Relaxed surfaces of BaAl3LiN4 (P42/m)

Miller indices refer to the conventional cell with roughly a = 8.1 Å, c = 6.7 Å. A slab's termination, or an adsorbate's site, needn't be the most stable one. Unless it was free, the lattice is the bulk crystal's, which may come from another functional.

A (110) slab (24 Al, 8 Ba, 8 Li and 32 N atoms), relaxed in r2SCAN+rVV10 with the first 24 atoms held:
72
Lattice="6.6194 0 0 0 11.4184 0 0 0 27.2184" pbc="T T F"
N 1.711 6.719 11.58
N 4.908 6.719 11.58
Li 3.31 2.625 12.302
Al 0 2.689 12.469
N 3.31 9.21 12.467
N 1.598 3.68 12.6
N 5.021 3.68 12.6
Al 1.669 8.251 12.695
Al 4.95 8.251 12.695
N 0 9.183 12.818
Ba 1.655 0 13.609
Ba 4.965 0 13.609
Ba 0 5.709 13.609
Ba 3.31 5.709 13.609
N 0 2.235 14.4
Al 1.669 3.168 14.523
Al 4.95 3.168 14.523
N 1.598 7.738 14.619
N 5.021 7.738 14.619
Al 0 8.73 14.75
N 3.31 2.208 14.751
Li 3.31 8.793 14.917
N 1.711 4.7 15.638
N 4.908 4.7 15.638
Ba 3.285 0.5 7.81
Ba 5.193 5.751 8.128
N 6.569 7.951 8.853
N 1.634 2.017 8.989
N 4.955 2.083 8.976
N 3.353 7.941 9.093
Al 1.603 8.693 9.203
Al 5.01 8.814 9.237
Al 0.003 2.727 9.382
Li 3.264 3.088 9.364
N 1.732 10.372 9.922
N 4.872 10.454 9.937
N 6.587 4.493 10.107
N 3.348 4.9 10.156
Al 1.612 0.83 10.4
Al 4.961 0.884 10.402
Al 3.296 6.769 10.571
Li 0.025 6.9 10.59
Al 3.298 10.305 10.937
Al 1.642 4.756 10.994
Li 6.614 10.208 10.964
Al 4.97 4.743 11.09
N 3.285 0.766 11.405
N 6.602 1.183 11.355
N 3.334 10.66 15.813
N 0.019 10.192 15.905
Al 1.663 6.675 16.12
Li 0.007 1.206 16.186
Al 4.956 6.668 16.218
Al 3.323 1.128 16.316
Al 3.324 4.667 16.644
Li 6.592 4.566 16.653
Al 4.93 10.584 16.849
Al 1.738 10.53 16.855
N 3.267 6.545 17.083
N 0.029 6.887 17.073
N 1.691 0.989 17.257
N 4.947 1.07 17.27
Al 6.618 8.662 17.683
Al 1.629 2.64 17.953
Al 5.011 2.754 17.992
N 3.275 3.495 18.098
Li 3.366 8.579 18.158
N 1.543 9.4 18.299
N 5.121 9.483 18.293
N 0.056 3.447 18.416
Ba 1.456 5.724 19.096
Ba 0.008 11.24 19.408

A (100) slab (24 Al, 8 Ba, 8 Li and 32 N atoms), relaxed in r2SCAN+rVV10:
72
Lattice="6.6194 0 0 0 8.0741 0 0 0 31.9481" pbc="T T F"
Ba 5.226 7.635 7.903
N 6.548 5.72 8.784
N 3.36 5.914 8.916
Li 3.29 2.599 9.048
Al 0.007 2.721 9.257
Al 1.634 5.281 9.37
Al 4.953 5.139 9.512
N 1.63 3.328 9.725
N 4.98 3.263 9.775
N 6.602 1.011 10.019
N 3.345 0.76 10.231
Al 3.298 6.979 10.525
Li 0.027 7.052 10.569
Al 1.689 1.465 10.768
Al 4.94 1.521 10.821
N 1.729 6.213 11.222
N 4.874 6.183 11.245
Ba 3.281 4.049 11.919
Ba 0.017 4.119 11.942
N 1.709 1.863 12.627
N 4.913 1.882 12.66
Al 1.678 6.513 13.081
Al 4.934 6.494 13.094
Li 0.001 0.935 13.214
Al 3.309 1.098 13.281
N 3.308 7.334 13.658
N 6.618 7.053 13.842
N 1.593 4.757 14.073
N 5.023 4.758 14.08
Al 1.633 2.888 14.373
Al 4.98 2.894 14.371
N 3.304 2.159 14.941
Al 0 5.375 14.878
Li 3.308 5.292 15.039
N 6.618 2.367 15.215
Ba 4.963 0.003 15.97
Ba 1.656 8.071 15.978
N 0.002 5.707 16.733
Li 3.311 2.782 16.909
N 3.315 5.915 17.007
Al 0 2.699 17.07
Al 1.639 5.18 17.577
Al 4.986 5.186 17.575
N 1.597 3.316 17.868
N 5.026 3.317 17.875
N 0.002 1.021 18.106
N 3.311 0.74 18.29
Al 3.311 6.976 18.668
Li 6.619 7.139 18.734
Al 1.686 1.58 18.854
Al 4.941 1.561 18.867
N 1.706 6.192 19.288
N 4.91 6.212 19.321
Ba 3.338 4.025 20.029
Ba 6.602 3.955 20.006
N 1.745 1.891 20.703
N 4.89 1.861 20.726
Al 1.68 6.553 21.127
Al 4.93 6.609 21.181
Li 6.592 1.022 21.379
Al 3.321 1.095 21.424
N 3.274 7.314 21.717
N 0.018 7.063 21.929
N 4.99 4.746 22.223
N 1.64 4.811 22.173
Al 1.666 2.935 22.436
Al 4.985 2.793 22.578
Al 6.612 5.353 22.691
Li 3.329 5.475 22.9
N 3.26 2.16 23.032
N 0.072 2.354 23.164
Ba 1.393 0.439 24.045

A (110) slab (24 Al, 8 Ba, 8 Li and 32 N atoms), relaxed in r2SCAN+rVV10:
72
Lattice="6.6194 0 0 0 11.4184 0 0 0 28.5114" pbc="T T F"
N 3.31 10.575 8.064
Li 0 1.462 8.448
Al 3.31 0.909 8.533
N 0 9.756 8.468
Al 1.674 10.331 8.818
Al 4.945 10.331 8.818
N 1.696 1.129 9.329
N 4.923 1.129 9.329
Al 0 8.83 10.17
Li 3.31 8.515 10.401
Al 1.716 2.63 10.499
Al 4.903 2.63 10.499
N 3.31 3.609 10.531
N 1.709 9.454 10.526
N 4.91 9.454 10.526
N 0 3.498 10.65
Ba 0 0.114 11.323
Ba 1.667 5.628 11.349
Ba 4.952 5.628 11.349
Ba 3.31 0.045 11.462
N 0 7.907 12.039
Al 1.658 8.858 12.342
Al 4.962 8.858 12.342
N 1.573 2.015 12.47
N 5.046 2.015 12.47
Al 0 3.028 12.548
N 3.31 7.868 12.476
Li 3.31 3.102 12.664
N 0 4.643 13.527
N 1.703 10.371 13.484
N 4.917 10.371 13.484
N 3.31 4.944 13.606
Li 0 6.939 13.945
Al 1.628 0.891 13.978
Al 4.991 0.891 13.978
Al 3.31 6.841 14.042
Al 1.628 4.818 14.533
Al 4.991 4.818 14.533
Al 3.31 10.287 14.469
Li 0 10.189 14.566
N 3.31 0.765 14.906
N 0 1.067 14.984
N 1.703 6.757 15.027
N 4.917 6.757 15.027
Li 3.31 2.608 15.847
Al 0 2.681 15.963
N 1.573 3.695 16.041
N 5.046 3.695 16.041
N 3.31 9.26 16.035
Al 1.658 8.269 16.169
Al 4.962 8.269 16.169
N 0 9.22 16.472
Ba 3.31 5.665 17.049
Ba 1.667 0.081 17.162
Ba 4.952 0.081 17.162
Ba 0 5.595 17.188
N 0 2.211 17.862
N 3.31 2.1 17.98
Al 1.716 3.079 18.012
Al 4.903 3.079 18.012
N 1.709 7.674 17.986
N 4.91 7.674 17.986
Li 3.31 8.612 18.11
Al 0 8.298 18.342
N 1.696 4.581 19.182
N 4.923 4.581 19.182
Al 1.674 6.797 19.694
Al 4.945 6.797 19.694
Al 3.31 4.8 19.979
N 0 7.372 20.043
Li 0 4.247 20.063
N 3.31 6.553 20.448

A (120) slab (36 Al, 12 Ba, 12 Li and 48 N atoms), relaxed in r2SCAN+rVV10 with the first 40 atoms held:
108
Lattice="6.6194 0 0 0 18.0541 0 0 0 26.6325" pbc="T T F"
Al 3.31 16.634 11.384
Ba 0 1.805 11.511
Ba 3.31 1.805 11.511
Al 3.31 5.031 11.638
N 1.711 4.049 11.827
N 4.908 4.049 11.827
Li 0 5.145 11.776
Li 3.31 9.292 11.782
Al 0 9.154 11.896
N 0 7.178 12.076
N 3.31 6.837 12.161
N 1.598 9.343 12.878
N 5.021 9.343 12.878
N 0 11.987 12.931
Al 1.669 7.356 13
Al 4.95 7.356 13
Al 1.641 17.738 13.182
Al 4.979 17.738 13.182
N 3.31 12.072 13.273
Ba 1.655 14.443 13.316
Ba 4.965 14.443 13.316
N 3.31 16.814 13.36
Al 1.641 11.149 13.451
Al 4.979 11.149 13.451
Al 1.669 3.476 13.633
Al 4.95 3.476 13.633
N 0 16.899 13.701
N 1.598 1.489 13.755
N 5.021 1.489 13.755
N 3.31 3.996 14.471
N 0 3.654 14.556
Al 0 1.678 14.737
N 1.711 6.783 14.806
N 4.908 6.783 14.806
Li 3.31 1.54 14.85
Li 0 5.688 14.856
Al 3.31 5.801 14.995
Ba 0 9.027 15.122
Ba 3.31 9.027 15.122
Al 3.31 12.253 15.249
Ba 3.31 12.873 7.71
Li 0 15.767 7.982
Li 3.31 1.762 8.258
N 1.802 14.892 8.267
N 4.817 14.892 8.267
Al 3.31 15.883 8.352
Al 0 1.748 8.479
N 0 17.968 8.585
N 3.31 17.688 8.664
N 1.604 2.194 9.198
N 5.015 2.194 9.198
Al 1.659 0.001 9.39
Al 4.96 0.001 9.39
N 0 4.973 9.491
N 3.31 4.949 9.681
Ba 1.641 7.127 9.692
Ba 4.978 7.127 9.692
Al 1.605 4.006 9.801
Al 5.014 4.006 9.801
N 3.31 9.672 9.755
Al 1.696 10.57 9.956
Al 4.923 10.57 9.956
Al 1.633 14.299 9.986
Al 4.986 14.299 9.986
N 0 9.7 10.094
N 1.623 12.346 10.159
N 4.996 12.346 10.159
N 3.31 14.82 10.906
N 0 14.494 10.98
Al 0 12.572 11.097
Li 0 16.506 11.244
N 1.708 17.632 11.224
N 4.911 17.632 11.224
Li 3.31 12.584 11.256
N 1.711 11.257 15.411
N 4.908 11.257 15.411
Li 0 12.39 15.396
Li 3.31 16.35 15.431
Al 0 16.308 15.509
N 3.31 14.072 15.728
N 0 14.401 15.658
N 1.571 16.538 16.503
N 5.048 16.538 16.503
N 0 1.133 16.558
Al 1.695 14.6 16.631
Al 4.924 14.6 16.631
Al 1.714 0.258 16.707
Al 4.905 0.258 16.707
N 3.31 1.187 16.835
Al 1.609 6.822 16.832
Al 5.01 6.822 16.832
Ba 1.643 3.695 16.936
Ba 4.977 3.695 16.936
N 3.31 5.878 16.95
N 0 5.865 17.142
Al 1.679 10.85 17.251
Al 4.94 10.85 17.251
N 1.616 8.633 17.434
N 5.004 8.633 17.434
N 0 10.884 18.024
N 3.31 11.268 17.995
Al 0 9.063 18.133
Al 3.31 13.111 18.347
N 1.669 13.907 18.338
N 4.951 13.907 18.338
Li 3.31 9.066 18.387
Li 0 12.775 18.504
Ba 0 15.699 19.02

A (130) slab (48 Al, 16 Ba, 16 Li and 64 N atoms), relaxed in r2SCAN+rVV10:
144
Lattice="6.6194 0 0 0 25.5324 0 0 0 25.0397" pbc="T T F"
Li 3.31 19.866 8.015
Al 1.719 6.902 8.224
Al 4.901 6.902 8.224
Ba 3.31 12.738 8.259
Li 0 16.041 8.348
Al 0 19.914 8.27
N 3.31 2.382 8.434
Al 1.719 3.307 8.441
Al 4.9 3.307 8.441
Ba 0 12.692 8.351
N 1.637 5.105 8.523
N 4.982 5.105 8.523
N 3.31 7.751 8.504
Li 0 9.513 8.606
N 0 18.117 8.629
N 0 2.524 8.706
N 0 7.355 8.74
N 1.713 10.556 8.71
N 4.907 10.556 8.71
N 1.739 15.043 8.683
N 4.881 15.043 8.683
Al 3.31 15.959 8.661
N 3.31 17.816 8.733
Ba 1.646 25.437 8.67
Ba 4.973 25.437 8.67
N 0 23.258 8.826
Al 3.31 9.655 8.944
N 1.605 20.47 8.898
N 5.014 20.47 8.898
N 3.31 23.25 8.996
Al 1.607 22.346 9.238
Al 5.013 22.346 9.238
Al 0 5.412 9.362
Al 1.663 18.264 9.41
Al 4.956 18.264 9.41
Li 3.31 5.245 9.591
Li 3.31 2.214 10.522
Al 1.656 14.648 10.486
Al 4.963 14.648 10.486
Al 0 2.205 10.59
Al 1.638 10.918 10.564
Al 4.981 10.918 10.564
N 1.597 12.77 10.811
N 5.023 12.77 10.811
Al 3.31 23.628 10.91
N 0 0.307 10.992
N 3.31 9.982 11.003
Li 0 23.739 10.951
Ba 3.31 20.4 11.145
N 3.31 25.523 11.093
N 0 5.189 11.199
N 3.31 15.348 11.3
N 1.707 18.154 11.285
N 4.912 18.154 11.285
Ba 0 20.405 11.257
N 1.732 22.678 11.278
N 4.887 22.678 11.278
Ba 1.638 7.838 11.379
Ba 4.981 7.838 11.379
N 0 10.244 11.381
Li 0 17.017 11.445
N 1.6 2.572 11.489
N 5.019 2.572 11.489
N 3.31 5.336 11.524
N 0 14.985 11.456
Al 3.31 17.186 11.605
Al 1.642 4.46 11.84
Al 4.977 4.46 11.84
Al 0 12.973 11.789
Al 1.676 0.6 11.914
Al 4.944 0.6 11.914
Li 3.31 12.872 11.914
Li 3.31 10.107 13.125
Al 1.676 22.38 13.126
Al 4.944 22.38 13.126
Al 1.642 18.519 13.2
Al 4.977 18.519 13.2
Al 0 10.007 13.251
Al 3.31 5.793 13.435
N 3.31 17.643 13.515
Li 0 5.962 13.595
N 0 7.994 13.584
N 1.6 20.407 13.551
N 5.019 20.407 13.551
N 3.31 7.631 13.74
N 0 12.735 13.659
Ba 1.638 15.141 13.66
Ba 4.981 15.141 13.66
N 1.732 0.301 13.761
N 4.887 0.301 13.761
Ba 0 2.574 13.783
N 1.707 4.825 13.755
N 4.912 4.825 13.755
N 0 17.791 13.841
Ba 3.31 2.579 13.895
N 3.31 22.989 13.946
N 3.31 12.997 14.037
N 0 22.672 14.048
Li 0 24.773 14.089
Al 3.31 24.884 14.13
N 1.597 10.209 14.229
N 5.023 10.209 14.229
Al 0 20.774 14.45
Al 1.638 12.062 14.476
Al 4.981 12.062 14.476
Li 3.31 20.765 14.517
Al 1.656 8.332 14.553
Al 4.963 8.332 14.553
Li 3.31 17.734 15.449
Al 1.663 4.715 15.629
Al 4.956 4.715 15.629
Al 0 17.567 15.678
Al 1.607 0.633 15.802
Al 5.013 0.633 15.802
N 3.31 25.262 16.044
N 1.605 2.509 16.142
N 5.014 2.509 16.142
Al 3.31 13.324 16.096
N 0 25.254 16.214
N 3.31 5.163 16.306
N 1.713 12.423 16.33
N 4.907 12.423 16.33
N 0 15.624 16.3
N 0 20.455 16.334
N 0 4.863 16.411
Al 3.31 7.02 16.379
N 1.739 7.936 16.357
N 4.881 7.936 16.357
Li 0 13.466 16.433
Ba 1.646 23.074 16.369
Ba 4.973 23.074 16.369
N 3.31 15.228 16.536
N 1.637 17.874 16.517
N 4.982 17.874 16.517
Al 1.719 19.672 16.599
Al 4.9 19.672 16.599
N 3.31 20.598 16.606
Li 0 6.938 16.691
Ba 0 10.287 16.689
Al 0 3.066 16.769
Ba 3.31 10.241 16.78
Al 1.719 16.077 16.816
Al 4.901 16.077 16.816
Li 3.31 3.114 17.024
